Relaxed structures: In0.125Al0.125Ga0.75As/Al0.1875Ga0.8125As0.9375Sb0.0625 on GaAs(001)

Each layer is strained to the substrate's lattice, and an alloy is one quasirandom cell.

A superlattice of the two layers (Al8As46Ga36In4Sb2), relaxed in r2SCAN:
96
Lattice="7.9917 0 0 0 7.9917 0 0 0 34.4196" pbc="T T T"
Al 0.025 0.022 0.698
Ga 3.972 0.019 0.715
In 0.052 3.979 0.739
Ga 3.938 3.976 0.754
As 6.001 0.101 2.071
As 1.993 0.002 2.182
As 5.902 3.899 2.162
As 2.085 4 2.318
Ga 5.978 1.979 3.627
In 5.984 6.018 3.616
Ga 2.015 1.97 3.658
Ga 2.019 6.027 3.666
As 4.003 1.978 5.075
As 7.987 1.992 5.051
As 0.083 5.999 5.133
As 3.922 6.007 5.157
Ga 0.012 0.017 6.508
Ga 3.988 0.016 6.513
Ga 0.013 3.977 6.502
Ga 3.986 3.975 6.505
As 2.012 0.014 7.918
As 2.001 3.984 7.934
As 5.994 3.996 7.915
As 5.984 7.988 7.899
Ga 2.013 1.988 9.327
Ga 5.978 1.983 9.316
Ga 2.017 6.007 9.33
Al 5.981 6.007 9.324
As 0.007 1.905 10.679
As 7.989 6.093 10.697
As 3.987 1.994 10.758
As 4.003 5.996 10.78
Al 0.021 0.016 12.194
Ga 3.981 0.014 12.202
In 0.004 3.986 12.19
Ga 3.989 3.981 12.185
As 6 0.094 13.576
As 2 -0.001 13.658
As 5.894 3.911 13.671
As 2.094 3.999 13.697
Ga 2.018 2.007 15.084
Ga 5.967 1.978 15.124
Ga 2.028 5.985 15.094
In 5.978 6.024 15.138
As 0.018 2.018 16.501
As 3.971 1.992 16.551
As 0.121 5.972 16.596
As 3.886 5.993 16.644
Al 0.128 0.022 17.909
Ga 3.881 0.02 17.98
Ga 0.024 3.971 18.005
Ga 3.974 3.97 18.017
Sb 6.009 0.001 19.415
As 5.996 3.993 19.418
As 1.978 0.019 19.476
As 1.996 3.974 19.457
Ga 1.994 2.005 20.896
Ga 5.994 2.082 20.926
Ga 5.994 5.909 20.925
Al 1.994 5.985 20.859
As 0.003 2.016 22.318
As 3.991 2.014 22.314
As 0.013 5.975 22.304
As 3.98 5.976 22.3
Ga 0.006 3.997 23.731
Ga 3.988 3.997 23.73
Ga 4 7.99 23.708
Ga 7.986 7.99 23.708
As 1.996 -0.001 25.127
As 1.996 4.001 25.121
As 5.994 3.996 25.131
As 5.994 7.991 25.133
Ga 1.994 2.02 26.52
Ga 5.995 2.001 26.548
Al 1.992 5.977 26.526
Ga 5.994 5.99 26.548
As 3.981 2.022 27.939
As 3.981 5.964 27.934
As 0.013 2.017 27.955
As 0.012 5.97 27.951
Al 0.095 7.987 29.315
Ga 3.919 7.988 29.285
Ga 4 3.996 29.402
Ga 7.988 3.995 29.415
Sb 5.973 0.002 30.812
As 2.005 4.008 30.821
As 2.021 7.974 30.787
As 5.988 3.999 30.853
Ga 2.017 1.986 32.191
Al 2.018 6.003 32.245
Ga 5.965 2.071 32.335
Ga 5.965 5.927 32.344
As 0.043 1.924 33.611
As 3.941 2.018 33.71
As 0.025 6.073 33.651
As 3.964 5.972 33.753
